Relaxed structures: R-3m KYS2(10-14) on R-3m RbLuS2(10-14)

1 cell of KYS2(10-14) on 1 of RbLuS2(10-14), with [1-210] along [1-210]; the film is strained by +2.7% and −1.9% in the plane and −0.1% along its normal. The learned potential PET-MAD placed the film on the substrate, for up to three pairs of terminations. DFT then relaxed up to 6 Å on each side of the interface, with the rest of the substrate held and the rest of the film rigid, and the same atoms of each slab alone.

The interface (7 K, 7 Lu, 7 Rb, 28 S and 7 Y atoms), relaxed in r2SCAN+rVV10:
56
Lattice="3.9486 0 0 0 8.863 0 0 0 51.84" pbc="T T F"
Rb 0.007 7.064 6.648
S 1.977 0.896 6.705
Lu 0.001 2.577 7.175
S 1.977 4.453 7.153
S 0.001 2.658 9.747
Rb 1.977 0.02 9.837
Lu 1.975 4.531 9.851
S 0 6.333 10.067
S 1.974 4.435 12.564
Rb 0 1.827 12.8
Lu 0 6.258 12.8
S 1.974 8.081 13.036
S 0 6.194 15.497
Rb 1.974 3.586 15.732
Lu 1.974 8.017 15.732
S 0 0.977 15.968
S 1.974 7.953 18.429
Lu 0 0.913 18.665
Rb 0 5.345 18.665
S 1.974 2.736 18.9
S 3.948 0.848 21.355
Lu 1.975 2.668 21.6
Rb 1.976 7.096 21.578
S 3.948 4.483 21.834
S 1.973 2.609 24.309
Rb 3.945 0.015 24.492
Lu 3.947 4.428 24.53
S 1.973 6.253 24.715
S 3.947 4.369 27.245
K 1.974 1.874 27.428
Y 1.973 6.277 27.46
S 3.947 8.195 27.635
S 1.973 6.303 30.22
K 3.947 3.786 30.371
Y 3.947 8.222 30.383
S 1.973 1.275 30.54
S 3.948 8.252 33.138
Y 1.972 1.303 33.306
K 1.972 5.734 33.306
S 3.946 3.219 33.478
S 1.974 1.317 36.074
Y 3.947 3.232 36.242
K 3.946 7.663 36.242
S 1.972 5.148 36.414
S 3.948 3.246 39.01
K 1.972 0.729 39.179
Y 1.972 5.16 39.178
S 3.946 7.077 39.35
S 1.973 5.185 41.961
K 3.947 2.705 42.124
Y 3.947 7.072 42.128
S 1.971 0.158 42.188
Y 1.972 0.298 44.832
S 0 7.215 44.875
S 3.948 2.073 45.198
K 1.977 4.636 45.187

The strained slab of R-3m KYS2(10-14) alone (7 K, 14 S and 7 Y atoms), relaxed in r2SCAN+rVV10:
28
Lattice="3.9486 0 0 0 8.863 0 0 0 32" pbc="T T F"
K 1.979 1.82 7.045
S 0.002 4.394 7.044
Y 1.976 6.171 7.42
S 0.001 8.108 7.365
K 0 3.757 10.129
S 1.975 6.309 10.058
Y 0 8.254 10.123
S 1.974 1.277 10.28
S 0 8.249 12.898
Y 1.973 1.3 13.067
K 1.972 5.732 13.067
S 3.947 3.216 13.239
S 1.974 1.315 15.834
Y 3.947 3.229 16.003
K 3.947 7.661 16.003
S 1.972 5.145 16.175
S 0 3.243 18.77
K 1.972 0.726 18.939
Y 1.973 5.158 18.939
S 3.947 7.074 19.111
S 1.974 5.183 21.721
S 1.972 0.156 21.949
K 3.948 2.703 21.884
Y 3.947 7.07 21.888
Y 1.973 0.296 24.593
S 0.001 7.212 24.635
K 1.978 4.633 24.947
S 0 2.07 24.959
